Relaxed structures from a DFT study of a Si dangling bond (backed by three Si, a centre of the Pb family) near the interface of SiO2 on Si(111)

They can include metastable forms and reference structures, such as a clean host or a free molecule. Learned potentials proposed many of the starting structures, and made any amorphous part.

A periodic cell (H11O170Si364, charge -1), relaxed in HSE06:
545
Lattice="11.5491 13.3358 0 -11.5491 13.3358 0 -0.2515 0.7446 30.4363" pbc="T T T"
Si -5.9 16.932 0.428
Si -1.991 3.617 0.569
Si -2.047 16.939 0.572
Si -0.102 0.285 0.709
Si 0.035 6.9 0.744
Si 3.793 6.903 0.748
Si -5.947 10.346 0.702
Si -1.967 10.271 0.685
Si 1.858 10.269 0.745
Si 5.599 10.326 0.705
Si 7.608 13.541 0.662
Si -3.949 13.591 0.668
Si -0.11 13.618 0.71
Si 0.016 20.237 0.743
Si 3.752 20.271 0.744
Si -1.975 23.586 0.687
Si 1.849 23.628 0.745
Si 1.995 3.435 0.769
Si 3.775 13.729 0.801
Si -7.766 13.771 0.811
Si 1.943 16.789 0.761
Si 5.675 16.935 0.842
Si -3.929 6.857 0.86
Si -3.965 20.164 0.868
Si -3.961 9.173 1.357
Si 7.581 9.151 1.364
Si -0.108 15.845 1.449
Si 7.655 15.802 1.406
Si -4.01 15.864 1.371
Si -0.069 2.51 1.454
Si 1.908 5.714 1.478
Si -1.934 5.804 1.488
Si -0.06 9.14 1.497
Si 3.757 9.131 1.53
Si -7.798 9.158 1.526
Si -9.686 12.539 1.457
Si -5.876 12.539 1.506
Si -2.022 12.489 1.476
Si 1.849 12.517 1.451
Si 5.672 12.521 1.51
Si 9.544 12.47 1.475
Si -5.886 19.019 1.539
Si -1.949 19.134 1.481
Si 1.892 19.06 1.489
Si -0.058 22.476 1.498
Si 5.662 19.157 1.588
Si -7.605 15.911 1.712
Si 3.816 15.841 1.766
Si -0.076 2.491 3.826
Si -1.961 5.8 3.843
Si 1.88 5.77 3.843
Si -0.071 9.14 3.846
Si -3.933 9.162 3.758
Si 7.609 9.155 3.761
Si -9.705 12.503 3.824
Si -2.003 12.486 3.831
Si 1.847 12.497 3.822
Si 9.544 12.479 3.832
Si -3.908 15.809 3.755
Si -0.084 15.826 3.824
Si 7.647 15.807 3.794
Si -1.973 19.132 3.836
Si -0.078 22.477 3.847
Si 3.777 9.147 3.872
Si -7.777 9.155 3.87
Si -5.86 12.507 3.858
Si 5.689 12.496 3.864
Si -5.867 19.148 3.87
Si 1.868 19.111 3.852
Si 5.683 19.159 3.918
Si -7.754 15.825 4
Si 3.789 15.823 4.054
Si -3.907 4.698 4.6
Si -0.053 4.696 4.646
Si -2.014 8.041 4.594
Si 1.852 8.009 4.61
Si 5.711 8.04 4.626
Si -5.837 8.062 4.633
Si -7.786 11.388 4.633
Si -3.93 11.369 4.601
Si -0.076 11.374 4.609
Si 3.761 11.379 4.636
Si 7.62 11.361 4.604
Si -2.006 14.711 4.61
Si 9.558 14.703 4.615
Si -3.919 18.026 4.588
Si -0.064 18.031 4.646
Si -2.018 21.371 4.592
Si 1.849 21.352 4.613
Si -0.073 24.709 4.611
Si 3.789 4.712 4.716
Si -9.711 14.708 4.654
Si -5.805 14.715 4.664
Si 1.821 14.7 4.664
Si 5.744 14.701 4.675
Si 3.777 18.058 4.728
Si -3.912 18.041 6.947
Si -3.91 4.706 6.959
Si -0.062 4.702 6.993
Si 3.781 4.712 7.04
Si -2.005 8.04 6.965
Si 1.854 8.025 6.963
Si 5.711 8.05 6.981
Si -5.838 8.055 6.988
Si -7.781 11.379 6.992
Si -3.92 11.364 6.963
Si -0.078 11.372 6.966
Si 3.769 11.376 6.994
Si 7.627 11.361 6.966
Si -9.714 14.698 7.009
Si -5.822 14.699 7.006
Si -1.996 14.703 6.969
Si 1.831 14.695 7.018
Si 5.727 14.696 7.017
Si 9.552 14.703 6.975
Si -0.067 18.037 6.993
Si -2.008 21.373 6.964
Si 1.851 21.363 6.966
Si -0.08 24.708 6.967
Si 3.778 18.05 7.053
Si 1.837 10.247 7.747
Si -2 16.929 7.749
Si 1.838 23.586 7.748
Si -0.088 0.248 7.785
Si -1.994 3.594 7.751
Si 1.853 3.589 7.786
Si -3.923 6.927 7.769
Si -0.072 6.932 7.756
Si 3.784 6.94 7.772
Si -5.846 10.274 7.771
Si -1.997 10.261 7.762
Si 5.703 10.268 7.771
Si -7.768 13.603 7.782
Si -3.907 13.579 7.768
Si -0.094 13.581 7.788
Si 3.779 13.598 7.786
Si 7.644 13.575 7.773
Si -5.823 16.931 7.759
Si 1.847 16.924 7.788
Si 5.726 16.931 7.762
Si -3.924 20.259 7.766
Si -0.074 20.267 7.756
Si 3.782 20.28 7.776
Si -1.996 23.594 7.763
Si -1.996 3.6 10.099
Si 1.852 3.592 10.13
Si -3.925 6.931 10.134
Si -0.061 6.934 10.114
Si 3.782 6.931 10.117
Si 1.83 10.241 10.101
Si -5.845 10.27 10.127
Si -1.994 10.264 10.128
Si 5.704 10.269 10.127
Si -7.771 13.6 10.147
Si -3.917 13.577 10.118
Si -0.097 13.579 10.143
Si 7.632 13.576 10.122
Si 11.452 13.58 10.141
Si -5.817 16.93 10.101
Si -1.998 16.936 10.096
Si 1.851 16.928 10.133
Si 5.732 16.93 10.105
Si -3.925 20.266 10.131
Si -0.063 20.269 10.114
Si 3.782 20.268 10.12
Si -1.995 23.599 10.128
Si 1.83 23.578 10.101
Si 3.777 13.599 10.15
Si -0.086 2.482 10.883
Si -1.984 5.826 10.883
Si 1.865 5.816 10.908
Si -0.087 9.14 10.942
Si -7.782 9.157 10.875
Si -3.915 9.162 10.913
Si 3.768 9.154 10.875
Si -9.709 12.459 10.88
Si -5.841 12.485 10.931
Si 1.839 12.457 10.882
Si 5.708 12.483 10.932
Si -7.746 15.85 10.886
Si -3.901 15.8 10.883
Si -0.089 15.817 10.883
Si 3.802 15.849 10.887
Si 7.649 15.8 10.884
Si -5.855 19.14 10.907
Si 5.695 19.141 10.908
Si -1.985 19.162 10.882
Si 1.864 19.152 10.908
Si -3.915 22.496 10.913
Si -0.087 22.476 10.942
Si -2.021 12.476 10.958
Si 9.53 12.475 10.959
Si -0.083 2.484 13.223
Si -1.968 5.831 13.229
Si 3.76 9.152 13.213
Si -9.72 12.442 13.224
Si 1.829 12.441 13.225
Si -3.888 15.796 13.229
Si -0.083 15.82 13.223
Si 7.662 15.796 13.23
Si -7.732 15.877 13.231
Si 3.817 15.877 13.232
Si -1.968 19.167 13.228
Si 3.76 22.489 13.213
Si 1.876 5.815 13.268
Si -0.102 9.131 13.319
Si -3.912 9.166 13.274
Si -5.845 12.487 13.295
Si -2.047 12.484 13.33
Si 5.704 12.486 13.296
Si 9.502 12.484 13.33
Si -5.862 19.129 13.265
Si 5.687 19.13 13.266
Si 1.875 19.151 13.268
Si -3.912 22.501 13.273
Si -0.102 22.466 13.318
Si -9.662 14.706 13.833
Si 1.886 14.705 13.833
Si -3.885 4.694 13.929
Si -5.855 8.043 13.941
Si 5.694 8.042 13.941
Si -3.885 18.03 13.929
Si -0.054 4.701 14.018
Si 1.866 8.033 14.047
Si -7.782 11.358 14.019
Si 3.767 11.356 14.019
Si -5.831 14.739 14.02
Si 5.718 14.738 14.02
Si -0.054 18.037 14.018
Si 1.866 21.369 14.046
Si -2.038 8.012 14.13
Si -0.12 11.37 14.064
Si -1.976 14.721 14.11
Si 9.573 14.721 14.11
Si -2.038 21.348 14.129
Si -0.119 24.706 14.064
Si -3.961 11.354 14.18
Si 7.588 11.353 14.18
Si -7.78 18.063 14.178
Si 3.769 18.063 14.178
Si -9.622 14.682 16.114
Si 1.927 14.682 16.114
Si -3.86 17.995 16.242
Si 7.689 17.994 16.242
Si -5.86 8.041 16.256
Si 5.689 8.041 16.256
Si -0.022 4.711 16.364
Si 1.876 8.036 16.399
Si -7.816 11.344 16.363
Si 3.733 11.343 16.364
Si -0.18 11.363 16.421
Si -5.835 14.749 16.363
Si 5.714 14.749 16.363
Si -0.022 18.047 16.364
Si 1.876 21.372 16.399
Si -0.18 24.699 16.421
Si -2.076 7.948 16.526
Si -1.946 14.744 16.501
Si 9.603 14.744 16.501
Si -2.076 21.283 16.526
Si -4.008 11.332 16.598
Si 7.541 11.332 16.598
Si -7.78 18.072 16.623
Si 3.768 18.072 16.623
Si -7.752 13.584 17.021
Si 3.797 13.584 17.02
Si 1.816 3.45 17.145
Si 1.762 10.275 17.088
Si -11.48 13.624 17.055
Si 0.07 13.624 17.055
Si 1.815 16.786 17.145
Si 1.763 23.61 17.088
Si -1.934 3.68 17.23
Si -4.103 6.79 17.15
Si -0.041 6.925 17.166
Si -3.938 13.642 17.166
Si 7.611 13.642 17.165
Si -5.751 16.981 17.152
Si -1.935 17.016 17.229
Si 5.797 16.981 17.152
Si -4.103 20.126 17.151
Si -0.041 20.261 17.166
Si 3.851 7.055 17.302
Si -5.995 10.155 17.266
Si -2.066 10.169 17.304
Si 5.554 10.155 17.267
Si 3.851 20.391 17.301
Si -2.066 23.504 17.304
H -7.809 13.62 18.5
H 3.74 13.619 18.499
O -11 13.795 18.633
O 0.55 13.795 18.633
O 1.527 2.993 18.722
O -4.643 6.47 18.7
O 1.648 10.306 18.72
O 1.526 16.329 18.722
O -4.643 19.806 18.701
O 1.649 23.64 18.719
O -4.116 13.857 18.79
O 7.432 13.858 18.79
O -5.414 17.22 18.759
O 6.133 17.22 18.759
O -1.821 3.915 18.868
O 4.136 7.45 18.904
O -6.304 9.852 18.879
O 5.245 9.852 18.88
O -1.819 17.25 18.867
O 4.136 20.786 18.903
O -2.015 9.969 18.953
O -2.016 23.303 18.952
Si 0.172 6.823 19.496
Si -10.349 14.968 19.54
Si 1.202 14.968 19.54
Si 0.173 20.158 19.495
Si -4.99 18.514 19.646
Si 6.559 18.514 19.645
Si -7.008 8.732 19.849
Si 4.542 8.732 19.849
H 1.216 5.845 19.873
H 1.218 19.179 19.871
O -1.286 6.271 20.039
O -1.284 19.606 20.039
O 0.608 8.286 20.102
Si 1.617 9.564 20.143
O -3.576 11.684 20.114
O 7.972 11.683 20.111
O 0.61 21.62 20.102
Si 1.618 22.899 20.143
Si -2.026 4.825 20.203
Si -3.521 13.291 20.163
Si 8.028 13.29 20.161
Si -2.025 18.16 20.203
O -2.007 13.796 20.348
O 9.542 13.794 20.345
O -9.007 14.432 20.262
O 2.545 14.434 20.259
Si -2.65 10.389 20.377
Si -2.651 23.725 20.377
O -3.618 4.917 20.451
O 3.145 9.199 20.515
O -3.617 18.252 20.451
O 3.145 22.534 20.515
O 0.13 1.903 20.712
O 0.134 15.236 20.715
O -6.234 18.712 20.675
O 5.315 18.713 20.674
O -3.562 9.245 21.05
O -6.014 8.499 21.129
O 5.535 8.501 21.13
O -3.562 22.582 21.052
O 1.116 10.649 21.217
O 1.116 23.985 21.215
O -1.493 10.718 21.431
O -4.351 13.832 21.399
O 7.2 13.831 21.399
Si -0.905 14.23 21.435
Si 10.643 14.23 21.433
O -1.493 24.057 21.429
O -1.422 4.156 21.521
O -6.789 14.724 21.548
O 4.764 14.726 21.548
O -1.419 17.489 21.519
Si -8.385 14.8 21.697
Si 3.168 14.801 21.695
O -0.153 12.898 21.939
O -0.152 26.235 21.938
Si -4.833 9.156 22.049
Si -0.116 11.288 22.02
Si -0.116 24.625 22.018
Si 6.716 9.156 22.052
O -8.837 16.295 22.13
O 2.717 16.296 22.129
Si -6.357 18.844 22.286
Si 5.192 18.844 22.284
Si -5.523 14.218 22.397
Si 6.029 14.217 22.396
O 1.393 6.833 22.596
O -5.234 10.615 22.618
O 6.314 10.616 22.619
O -1.523 15.116 22.647
O 10.022 15.115 22.644
O 1.395 20.167 22.596
O -4.91 6.086 22.681
O -4.912 19.426 22.681
O 3.942 6.439 22.763
O -8.909 13.777 22.844
O 2.643 13.777 22.842
O 3.945 19.776 22.765
Si -1.12 3.344 22.868
Si -1.118 16.682 22.869
H 0.62 7.251 22.975
H 0.617 20.577 22.973
O -6.429 17.438 23.076
O 5.119 17.438 23.075
O 0.421 3.435 23.24
O 0.424 16.773 23.236
O -5.963 12.968 23.284
O 5.588 12.971 23.287
O -4.433 8.392 23.439
O -4.965 15.338 23.396
O 6.589 15.339 23.395
O -4.433 21.73 23.442
Si 1.984 3.388 23.518
O 0.018 10.831 23.548
Si 1.986 16.724 23.516
O 0.017 24.168 23.546
Si 2.554 6.344 23.615
Si 2.555 19.679 23.616
Si -5.504 11.563 23.892
Si 6.045 11.564 23.894
Si -4.517 6.885 24.012
Si -4.519 20.221 24.016
O -1.863 4.006 24.122
O 2.442 4.808 24.063
O -1.856 17.347 24.123
O 2.446 18.143 24.065
Si -5.565 16.611 24.161
Si 5.986 16.612 24.155
Si -9.282 14.041 24.407
Si 2.268 14.04 24.404
O -3.121 6.319 24.631
O -9.208 15.63 24.649
O 2.342 15.63 24.648
O -3.121 19.655 24.631
O -10.796 13.596 24.682
O 0.754 13.594 24.676
O -6.73 11.051 24.801
O 4.82 11.055 24.804
O -4.324 17.392 24.8
O 7.22 17.395 24.807
O -4.217 11.756 24.868
O 7.332 11.756 24.87
H -1.688 13.103 24.894
H 9.862 13.1 24.891
O 2.37 7.143 25.019
Si 0.723 10.578 24.966
O 2.301 10.882 24.956
O 2.371 20.476 25.021
Si 0.722 23.914 24.963
O 2.301 24.214 24.953
Si -2.905 4.755 25.07
Si -2.905 18.091 25.071
O -5.742 19.963 25.062
O 5.808 19.962 25.061
O 0.589 9.018 25.298
O -8.239 13.246 25.347
O 3.31 13.249 25.347
O 0.588 22.352 25.294
O -6.534 16.2 25.378
O 5.016 16.199 25.375
Si -8.001 11.664 25.586
Si 3.548 11.666 25.589
Si -0.434 13.062 25.641
Si -0.436 26.396 25.644
O 0.008 11.544 26.043
O 0.008 24.878 26.042
Si 1.472 7.933 26.105
Si 1.469 21.269 26.103
Si -4.013 11.978 26.464
Si 7.537 11.987 26.464
O -2.455 4.645 26.616
O -2.451 17.98 26.616
Si -5.815 19.607 26.649
Si 5.735 19.611 26.646
O 7.514 13.554 26.845
O -2.614 11.295 26.909
O 8.939 11.317 26.915
O -4.03 13.538 26.86
Si -6.466 16.595 26.949
Si 5.085 16.597 26.941
O 0.341 7.133 26.967
O -0.569 13.961 26.961
O 10.967 13.955 26.965
O -5.755 18.046 27.026
O 5.794 18.05 27.038
O 0.341 20.472 26.97
O -4.509 7.031 27.175
O 2.469 8.586 27.197
O -7.786 11.45 27.176
O 3.764 11.459 27.18
O -4.506 20.36 27.172
O 2.469 21.922 27.195
O 4.364 6.81 27.272
O -5.19 11.251 27.264
O 6.359 11.275 27.274
O 4.365 20.142 27.274
O -7.923 16.651 27.608
O 3.634 16.664 27.616
O -5.636 15.454 27.714
O 5.913 15.469 27.728
O -0.619 3.141 27.794
O -0.922 9.373 27.798
O -3.067 15.747 27.801
O 8.475 15.758 27.815
O -0.618 16.481 27.805
O -0.919 22.715 27.797
Si -2.124 3.707 27.899
O -9.977 15.113 27.919
O 1.572 15.121 27.934
Si -2.131 17.042 27.902
Si 3.763 8.086 28.034
O -6.666 9.232 28.027
O 4.888 9.237 28.013
Si -6.535 10.837 28.009
Si 5.014 10.839 28.011
Si -4.25 14.691 27.974
Si 7.299 14.694 27.969
Si 3.759 21.421 28.031
Si -0.02 1.658 28.053
O -2.079 7.052 28.094
Si -0.642 7.789 28.084
Si -2.239 10.272 28.101
Si -0.025 14.996 28.057
O -2.078 20.393 28.097
Si -0.643 21.129 28.086
Si -2.24 23.611 28.095
O -3.48 22.578 28.226
Si -3.573 7.629 28.308
O -3.477 9.237 28.26
Si -3.575 20.969 28.303
Si -8.859 15.966 28.719
Si 2.689 15.977 28.719
O -2.312 4.425 29.342
O -2.318 17.757 29.342
O -0.447 1.089 29.502
O 0.002 7.62 29.544
O 3.39 7.708 29.541
O -2.075 11.096 29.474
O -6.478 11.346 29.527
O 5.065 11.341 29.533
O -4.233 14.086 29.465
O 7.31 14.08 29.458
O -0.445 14.417 29.501
O 0.007 20.962 29.545
O 3.387 21.023 29.537
O -2.085 24.421 29.477
O 1.957 3.789 29.6
O -8.065 14.881 29.631
O 3.509 14.916 29.639
O 1.987 17.152 29.604
O -4.258 7.224 29.694
H 1.617 10.98 29.689
O -4.257 20.588 29.69
H 1.613 24.329 29.69
H 5.263 17.695 29.799
